Relaxed structures from a DFT study of an ordered monolayer of the sulfonic acid C12H26O3S (R-SO3H → RSO3* + H*, R = dodecyl, H* on a surface anion) on bare monoclinic WO3(001)

They can include metastable forms, forms that only their symmetry keeps from distorting, and reference structures, such as a clean host or a free molecule. Many lattices were held, and may come from another functional. Learned potentials proposed many of the starting structures, and made any amorphous part.

A slab (24 C, 52 H, 54 O, 2 S and 16 W atoms), relaxed in rev-vdW-DF2 with the first 32 atoms held:
148
Lattice="5.1873 5.2081 0 -5.2289 5.2081 0 0 0 54" pbc="T T F"
O -1.098 1.441 1.007
O -0.805 6.32 1
O -2.29 4.812 2.746
O 2.88 4.854 2.699
W -1.08 6.256 2.661
W 4.048 6.331 2.661
O -4.856 5.127 2.781
O -2.564 7.489 2.782
O 0.109 2.528 3.24
O 0.368 5.108 3.168
O 2.628 7.508 3.171
O 0.051 7.768 3.194
W 1.564 3.659 3.407
W -3.744 3.763 3.408
O 4.067 5.947 4.964
O -1.424 6.228 4.975
O 1.916 3.687 5.095
O -3.694 4.072 5.104
W -1.072 1.102 6.664
O 0.459 2.131 6.727
O -2.209 2.538 6.728
O 0.05 4.708 6.725
W -1.014 6.202 6.665
O 0.395 7.387 6.666
O 2.626 5.152 7.223
O -2.19 7.699 7.233
O -0.018 9.959 7.222
W 1.601 3.622 7.293
W -3.709 3.694 7.293
O -2.533 5.107 7.284
O -0.984 1.367 8.868
O -0.675 6.237 8.857
O 1.185 3.582 9.009
O 1.505 8.437 8.997
O 3.131 4.637 10.518
O -2.028 4.587 10.6
O -4.617 5.121 10.615
W 4.236 6.138 10.595
W -1.049 6.176 10.597
O -2.572 7.245 10.612
W 1.577 3.602 11.12
O 0.558 5.155 11.099
O 2.666 7.213 11.103
O 0.016 7.749 11.117
W 1.597 8.732 11.123
O 0.085 2.492 11.194
O 4.234 5.766 12.742
O 2.03 3.591 12.839
O -1.317 6.101 12.758
O -3.49 3.914 12.856
O 0.665 7.154 14.33
O 0.726 1.904 14.42
W -0.772 0.788 14.513
O -1.89 2.447 14.539
W -0.933 6.226 14.504
O 0.096 4.518 14.55
W -3.365 3.45 14.906
W 1.628 3.579 14.909
O 2.717 5.089 14.947
O -1.953 7.709 14.902
O 0.126 9.672 14.905
O -2.45 5.051 15.04
O -0.761 1.211 16.563
O -0.482 6.137 16.557
O 1.43 3.317 16.694
O 1.629 8.301 16.681
H 2.078 2.73 17.291
H 1.031 8.902 17.296
H -2.182 4.471 17.89
H 2.754 4.733 17.902
S -0.464 0.762 17.998
O -4.796 4.802 17.991
S -0.925 6.424 17.993
O -2.09 7.327 18.004
H -0.572 4.2 18.617
C -1.459 4.854 18.624
C 3.156 5.442 18.64
H 2.509 6.334 18.651
O 0.026 1.871 18.78
O 0.186 6.905 18.778
H 1.6 3.512 19.717
H 1.823 8.484 19.713
C 3.311 4.795 20.017
C -2.09 4.995 20.01
H -2.901 5.744 19.966
H -1.164 9.198 19.957
H -1.842 2.911 20.549
C -2.659 3.652 20.475
C 1.977 4.209 20.485
H 1.229 5.018 20.578
H -1.334 5.363 20.728
H 3.679 5.544 20.741
H 0.47 2.088 21.414
H 0.441 7.317 21.418
H -4.177 4.527 21.749
H -2.347 7.892 21.729
C 2.091 3.456 21.811
C -3.394 3.744 21.813
C 0.773 2.794 22.212
H 1.933 6.837 22.238
C 1.151 7.622 22.21
H -0.022 3.565 22.255
H -2.691 4.072 22.605
H 2.419 4.151 22.61
H 4.424 5.865 23.131
H -0.952 6.047 23.136
H -3.6 6.505 23.526
H -0.343 8.445 23.547
C 0.827 2.061 23.552
C 0.432 7.654 23.558
C -0.501 1.396 23.915
H -1.306 2.158 23.894
H 0.56 5.52 23.89
C -0.212 6.315 23.918
H 1.108 2.777 24.349
H 1.152 7.939 24.351
H 3.098 4.513 24.839
H -2.283 4.7 24.845
C -0.502 0.705 25.278
H -4.935 5.144 25.305
C -0.897 6.299 25.284
H -1.674 7.087 25.318
H -0.754 4.157 25.548
H 2.544 6.036 25.546
C -1.528 4.947 25.617
C 3.34 5.268 25.613
H -0.242 1.443 26.063
H -0.158 6.563 26.068
H 1.687 3.238 26.519
H 1.641 8.485 26.527
C 3.289 4.608 26.99
C -2.186 4.888 26.996
H -2.971 5.666 27.063
H -1.155 9.037 27.056
H -2.013 2.747 27.229
H 1.147 4.764 27.227
C -2.8 3.522 27.307
C 1.928 3.983 27.301
H -1.437 5.139 27.772
H 3.534 5.358 27.768
C 1.863 3.317 28.675
C -3.459 3.449 28.683
H -2.615 7.723 28.762
H 0.924 9.405 28.777
H 0.872 2.871 28.862
H 1.286 7.665 28.868
H -2.726 3.644 29.484
H 2.059 4.046 29.479

A slab (24 C, 52 H, 54 O, 2 S and 16 W atoms), relaxed in rev-vdW-DF2 with the first 32 atoms held:
148
Lattice="5.1873 5.2081 0 -5.2289 5.2081 0 0 0 54" pbc="T T F"
O -1.098 1.441 1.007
O -0.805 6.32 1
O -2.29 4.812 2.746
O 2.88 4.854 2.699
W -1.08 6.256 2.661
W 4.048 6.331 2.661
O -4.856 5.127 2.781
O -2.564 7.489 2.782
O 0.109 2.528 3.24
O 0.368 5.108 3.168
O 2.628 7.508 3.171
O 0.051 7.768 3.194
W 1.564 3.659 3.407
W -3.744 3.763 3.408
O 4.067 5.947 4.964
O -1.424 6.228 4.975
O 1.916 3.687 5.095
O -3.694 4.072 5.104
W -1.072 1.102 6.664
O 0.459 2.131 6.727
O -2.209 2.538 6.728
O 0.05 4.708 6.725
W -1.014 6.202 6.665
O 0.395 7.387 6.666
O 2.626 5.152 7.223
O -2.19 7.699 7.233
O -0.018 9.959 7.222
W 1.601 3.622 7.293
W -3.709 3.694 7.293
O -2.533 5.107 7.284
O -0.984 1.367 8.868
O -0.675 6.237 8.857
O 1.182 3.595 9.005
O 1.518 8.439 9.002
O 3.122 4.66 10.537
W -0.933 0.93 10.59
O -2.034 4.595 10.62
O -4.612 5.119 10.587
W -1.053 6.191 10.592
O -2.567 7.261 10.583
W 1.576 3.61 11.147
O 0.541 5.159 11.133
O 0.022 7.754 11.111
W 1.606 8.734 11.133
O 0.083 2.487 11.19
O 2.676 7.231 11.152
O 4.293 5.741 12.741
O -1.37 6.138 12.738
O 2.045 3.537 12.84
O -3.564 3.959 12.879
O 0.592 7.241 14.333
O -1.984 2.488 14.351
O 0.146 4.566 14.435
W -0.881 6.124 14.448
W 4.206 6.173 14.466
O 0.641 1.928 14.592
W -3.571 3.61 14.912
O 2.72 5.099 14.936
O -2.439 5.051 15.04
O -1.974 7.626 15.04
W 1.686 3.485 15.061
O 0.075 9.768 15.091
O -0.364 5.988 16.594
O 1.875 8.133 16.61
O -1.11 1.4 16.698
O 1.319 3.565 16.744
H 2.614 7.485 16.846
O -4.153 5.795 17.449
H -2.979 6.64 17.664
H 3.696 4.213 17.772
S -0.264 1.001 17.919
O -2.088 7.163 17.893
H -2.071 4.323 17.966
S -0.828 6.277 17.974
C 4.134 4.766 18.615
C -1.388 4.773 18.706
H -0.498 4.132 18.788
O 0.151 6.932 18.797
O -0.264 2.047 18.916
H -0.27 9.37 19.028
H 2.302 5.754 19.252
H 1.928 3.314 19.549
C 3.101 5.127 19.684
H 1.863 8.472 19.73
H -2.876 5.798 19.904
C -2.1 5.024 20.038
C 2.491 3.871 20.315
H 3.595 5.734 20.464
C -2.765 3.744 20.554
H -1.926 8.406 20.654
H -1.385 5.417 20.781
H -1.993 3.016 20.86
H 0.765 4.868 21.159
H 0.42 2.363 21.259
H -4.487 4.757 21.39
H 0.248 7.477 21.389
C 1.564 4.177 21.491
C -3.721 4.023 21.713
C 0.937 2.907 22.071
C 0.776 7.969 22.229
H 2.121 4.717 22.282
H 1.742 2.233 22.425
H -3.172 4.511 22.543
H 1.542 7.246 22.57
H -1.234 1.384 22.883
H -0.829 3.867 22.879
H -0.982 8.955 23.028
H -1.422 6.477 23.053
C -0.045 3.159 23.214
C -0.208 8.238 23.367
C -0.705 1.878 23.723
C -0.88 6.968 23.886
H 0.079 1.163 24.043
H 0.477 3.663 24.05
H -0.103 6.246 24.204
H 0.322 8.739 24.201
H 2.304 5.544 24.518
H -2.468 2.819 24.559
H 2.601 2.724 24.728
H -3.049 5.446 24.701
C -1.686 2.101 24.874
C -1.849 7.211 25.043
C 2.844 6.019 25.361
C -2.512 5.928 25.542
H -1.157 2.585 25.72
H 3.629 5.296 25.658
H -1.729 5.207 25.848
H -1.309 7.696 25.88
H 0.691 4.451 26.177
H 1.082 6.934 26.227
H 0.946 1.634 26.391
H 0.56 9.55 26.351
C 1.876 6.223 26.527
C -3.484 6.14 26.702
C 1.235 4.924 27.017
C -4.116 4.839 27.197
H 2.03 4.21 27.302
H 2.41 6.707 27.368
H -3.314 4.145 27.513
H -2.957 6.635 27.541
H -0.527 5.835 27.929
H 4.493 5.719 28.045
C 0.282 5.132 28.193
C 0.083 10.252 28.344
H -0.187 4.186 28.51
H -0.368 9.3 28.667
H 0.813 5.551 29.063
H -4.607 5.493 29.219

A slab (24 C, 52 H, 54 O, 2 S and 16 W atoms), relaxed in rev-vdW-DF2 with the first 32 atoms held:
148
Lattice="5.1873 5.2081 0 -5.2289 5.2081 0 0 0 54" pbc="T T F"
O -1.098 1.441 1.007
O -0.805 6.32 1
O -2.29 4.812 2.746
O 2.88 4.854 2.699
W -1.08 6.256 2.661
W 4.048 6.331 2.661
O -4.856 5.127 2.781
O -2.564 7.489 2.782
O 0.109 2.528 3.24
O 0.368 5.108 3.168
O 2.628 7.508 3.171
O 0.051 7.768 3.194
W 1.564 3.659 3.407
W -3.744 3.763 3.408
O 4.067 5.947 4.964
O -1.424 6.228 4.975
O 1.916 3.687 5.095
O -3.694 4.072 5.104
W -1.072 1.102 6.664
O 0.459 2.131 6.727
O -2.209 2.538 6.728
O 0.05 4.708 6.725
W -1.014 6.202 6.665
O 0.395 7.387 6.666
O 2.626 5.152 7.223
O -2.19 7.699 7.233
O -0.018 9.959 7.222
W 1.601 3.622 7.293
W -3.709 3.694 7.293
O -2.533 5.107 7.284
O -0.984 1.367 8.868
O -0.675 6.237 8.857
O 1.191 3.594 9.012
O 1.513 8.45 8.998
O -2.029 4.609 10.638
O 3.124 4.641 10.555
O -4.624 5.125 10.629
W 4.233 6.143 10.594
W -1.046 6.206 10.593
O -2.577 7.257 10.605
W 1.564 3.608 11.137
O 0.547 5.161 11.126
O 2.668 7.216 11.111
O 0.015 7.755 11.108
O 0.073 2.498 11.181
W 1.611 8.746 11.152
O 4.248 5.788 12.762
O -1.342 6.161 12.772
O 1.988 3.542 12.864
O -3.509 3.894 12.879
O -1.934 2.438 14.544
O 0.071 4.532 14.513
W 4.271 5.976 14.535
W -0.96 6.2 14.5
O 0.617 7.166 14.455
O 0.668 1.903 14.602
W 1.563 3.496 14.948
O 2.664 5.062 14.91
O 0.098 9.699 14.937
W -3.417 3.477 15.036
O -1.991 7.685 14.987
O -2.443 5.061 15.091
O -0.874 1.134 16.63
O -0.495 6.072 16.704
O 1.693 8.308 16.743
O 1.39 3.557 16.759
H 1.965 4.218 17.355
H 0.966 7.703 17.836
S 4.103 5.795 18.028
H -2.274 7.656 18.03
O 2.825 5.049 18.113
S -0.525 6.131 18.181
H -1.942 2.709 18.314
O 0.025 10.264 18.507
H -2.822 6.043 18.593
O 0.525 7.176 18.625
C -2.061 6.833 18.726
O -0.284 4.897 18.872
C -1.323 2.078 18.968
H -0.332 2.546 19.026
H 1.606 3.469 19.899
H -3.243 3.613 20.002
H 2.391 6.349 20.246
C -1.952 7.335 20.17
H -1.162 8.104 20.216
C 3.2 7.095 20.33
C 1.954 2.73 20.642
H 1.185 1.937 20.698
C -2.582 3.222 20.797
H -1.649 6.506 20.835
H -1.774 3.965 20.919
H -1.257 1.504 21.066
H -4.749 4.735 21.637
H 0.471 4.819 21.623
C 2.073 3.426 21.999
H 2.881 4.183 21.951
H 1.028 7.541 21.985
C 1.801 8.329 22.09
H -0.038 3.337 22.445
C 0.765 4.099 22.412
C -4.055 4.448 22.453
H -3.284 5.243 22.491
H 2.38 2.694 22.772
H -2.727 2.799 22.92
H -0.777 6.21 23.342
H 4.233 6.034 23.357
H 1.621 5.581 23.743
C 0.821 4.815 23.76
H -0.395 8.842 23.758
C 0.383 9.63 23.784
C -0.218 0.555 24.14
H 0.557 1.347 24.118
H -1.309 4.704 24.104
C -0.51 5.472 24.125
H 1.103 4.091 24.549
H -4.101 4.131 24.589
H -2.122 7.541 25.042
H 2.904 7.384 25.07
H 3.5 4.991 25.532
C 4.281 5.776 25.505
C -0.517 6.163 25.489
H 0.271 6.94 25.516
C -1.532 1.921 25.843
H -0.754 2.707 25.781
H -2.656 6.017 25.763
C -1.869 6.794 25.821
H -0.171 0.296 26.289
H -0.251 5.427 26.274
H -3.543 3.593 26.743
H 1.685 3.604 26.715
C 2.992 7.183 27.219
C -1.924 7.466 27.192
H 2.206 6.405 27.279
H -1.148 8.254 27.25
H 1.166 2.077 27.437
C 1.937 2.869 27.502
C -2.81 3.34 27.533
H -2.021 4.113 27.475
H -1.451 1.719 27.999
H -1.668 6.725 27.976
C 1.869 3.543 28.871
H 2.611 4.355 28.949
C 1.696 8.607 28.898
H 0.886 7.862 28.968
H 0.875 3.979 29.059
H -3.933 4.391 29.089
H 2.078 2.822 29.678
H -2.774 3.19 29.709

A slab (12 C, 26 H, 51 O, 1 S and 16 W atoms), relaxed in rev-vdW-DF2 with the first 32 atoms held:
106
Lattice="5.1873 5.2081 0 -5.2289 5.2081 0 0 0 54" pbc="T T F"
O -1.098 1.441 1.007
O -0.805 6.32 1
O -2.29 4.812 2.746
O 2.88 4.854 2.699
W -1.08 6.256 2.661
W 4.048 6.331 2.661
O -4.856 5.127 2.781
O -2.564 7.489 2.782
O 0.109 2.528 3.24
O 0.368 5.108 3.168
O 2.628 7.508 3.171
O 0.051 7.768 3.194
W 1.564 3.659 3.407
W -3.744 3.763 3.408
O 4.067 5.947 4.964
O -1.424 6.228 4.975
O 1.916 3.687 5.095
O -3.694 4.072 5.104
W -1.072 1.102 6.664
O 0.459 2.131 6.727
O -2.209 2.538 6.728
O 0.05 4.708 6.725
W -1.014 6.202 6.665
O 0.395 7.387 6.666
O 2.626 5.152 7.223
O -2.19 7.699 7.233
O -0.018 9.959 7.222
W 1.601 3.622 7.293
W -3.709 3.694 7.293
O -2.533 5.107 7.284
O -0.984 1.367 8.868
O -0.675 6.237 8.857
O 1.209 3.587 9.016
O 1.504 8.453 9.001
O -2.043 4.61 10.627
O 3.121 4.658 10.582
O -4.636 5.124 10.638
W -1.037 6.182 10.582
W 4.229 6.161 10.594
O -2.557 7.265 10.647
O 0.542 5.153 11.125
O 2.68 7.236 11.139
O 0.019 7.737 11.137
O 0.086 2.489 11.205
W 1.584 3.602 11.186
W 1.59 8.753 11.18
O 4.255 5.772 12.789
O -1.359 6.081 12.751
O 1.975 3.576 12.91
O -3.541 3.927 12.902
W -0.906 0.905 14.524
O -2.005 2.441 14.523
W -0.964 6.136 14.454
O 0.64 1.98 14.609
O 0.551 7.202 14.564
O 0.131 4.609 14.737
O 2.745 5.055 15.044
W -3.488 3.522 15.142
W 1.673 3.52 15.148
O -1.974 7.616 15.065
O 0.128 9.821 15.089
O -2.371 5.056 15.204
O -1.052 1.369 16.718
O 1.708 8.308 16.809
O 1.454 3.365 16.878
H -0.587 9.173 17.211
H 1.245 1.955 17.655
S -0.572 0.922 18.046
O 0.998 1.03 18.013
H 0.071 7.075 18.224
C -0.864 9.587 18.192
H 3.271 4.293 18.316
H 1.006 4.917 19.076
O -1.144 1.635 19.151
C -0.224 7.402 19.239
H 0.986 9.186 19.228
C -0.08 8.925 19.322
H -1.281 7.106 19.377
H 1.913 2.706 19.925
C 0.665 5.173 20.1
H -0.367 4.781 20.175
H 1.696 7.065 20.154
C 0.663 6.691 20.259
H -0.432 9.297 20.3
H -2.638 5.626 20.707
C 1.547 2.947 20.941
H 0.503 2.583 20.967
C 1.552 4.462 21.124
H 2.586 4.854 21.05
H 0.335 6.955 21.283
H -1.896 3.33 21.401
C -2.948 5.864 21.744
H -4.011 5.56 21.815
H -1.796 7.695 21.912
C -2.855 7.375 21.962
H 1.207 4.714 22.146
C -2.219 3.528 22.44
H 1.906 8.433 22.489
C -2.12 5.028 22.719
H -1.06 5.343 22.668
H 2.031 2.414 22.985
H -1.475 1.598 23.15
C -1.401 2.669 23.402
H -0.334 2.946 23.373
H -2.451 5.235 23.755
H -1.747 2.794 24.441

A slab (12 C, 26 H, 51 O, 1 S and 16 W atoms), relaxed in rev-vdW-DF2 with the first 32 atoms held:
106
Lattice="5.1873 5.2081 0 -5.2289 5.2081 0 0 0 54" pbc="T T F"
O -1.098 1.441 1.007
O -0.805 6.32 1
O -2.29 4.812 2.746
O 2.88 4.854 2.699
W -1.08 6.256 2.661
W 4.048 6.331 2.661
O -4.856 5.127 2.781
O -2.564 7.489 2.782
O 0.109 2.528 3.24
O 0.368 5.108 3.168
O 2.628 7.508 3.171
O 0.051 7.768 3.194
W 1.564 3.659 3.407
W -3.744 3.763 3.408
O 4.067 5.947 4.964
O -1.424 6.228 4.975
O 1.916 3.687 5.095
O -3.694 4.072 5.104
W -1.072 1.102 6.664
O 0.459 2.131 6.727
O -2.209 2.538 6.728
O 0.05 4.708 6.725
W -1.014 6.202 6.665
O 0.395 7.387 6.666
O 2.626 5.152 7.223
O -2.19 7.699 7.233
O -0.018 9.959 7.222
W 1.601 3.622 7.293
W -3.709 3.694 7.293
O -2.533 5.107 7.284
O -0.984 1.367 8.868
O -0.675 6.237 8.857
O 1.209 3.586 9.016
O 1.505 8.453 9.001
O -2.043 4.609 10.628
O 3.122 4.657 10.584
O -4.635 5.123 10.639
W -1.036 6.181 10.582
W 4.229 6.161 10.593
O -2.557 7.264 10.648
O 0.542 5.153 11.123
O 2.68 7.234 11.138
O 0.019 7.736 11.136
O 0.086 2.489 11.204
W 1.585 3.601 11.185
W 1.59 8.752 11.18
O 4.26 5.771 12.791
O -1.36 6.08 12.751
O 1.971 3.576 12.911
O -3.539 3.922 12.903
W -0.899 0.897 14.526
O -2.001 2.436 14.53
W -0.969 6.139 14.455
O 0.641 1.979 14.616
O 0.551 7.199 14.565
O 0.13 4.609 14.745
O 2.747 5.054 15.044
W -3.483 3.513 15.144
O -1.976 7.617 15.062
O 0.129 9.816 15.089
W 1.668 3.525 15.153
O -2.372 5.053 15.203
O -1.048 1.36 16.733
O 1.708 8.303 16.811
O 1.46 3.368 16.884
H -0.579 9.167 17.235
H 1.257 1.952 17.664
O 1.011 1.027 18.02
S -0.56 0.92 18.06
C -0.849 9.585 18.216
H 3.286 4.291 18.347
H 0.076 7.07 18.255
H 1.006 4.912 19.111
O -1.125 1.638 19.166
H 1.007 9.185 19.24
C -0.209 7.404 19.271
C -0.059 8.928 19.344
H -1.266 7.114 19.42
H 1.904 2.697 19.965
C 0.677 5.176 20.136
H -0.357 4.789 20.224
H 1.718 7.063 20.172
C 0.684 6.694 20.287
H -0.403 9.306 20.322
H -2.643 5.622 20.758
H 0.508 2.591 21.028
C 1.553 2.949 20.985
H 2.605 4.85 21.068
C 1.57 4.466 21.156
H 0.366 6.966 21.312
H -1.897 3.33 21.463
C -2.939 5.87 21.797
H -4.002 5.569 21.884
H -1.779 7.698 21.933
C -2.838 7.382 22
H 1.238 4.727 22.18
C -2.206 3.538 22.505
H 1.919 8.445 22.57
H -1.041 5.352 22.7
C -2.101 5.041 22.769
H 2.063 2.431 23.026
H -1.456 1.614 23.224
H -0.309 2.961 23.417
C -1.376 2.687 23.464
H -2.416 5.258 23.807
H -1.707 2.824 24.506
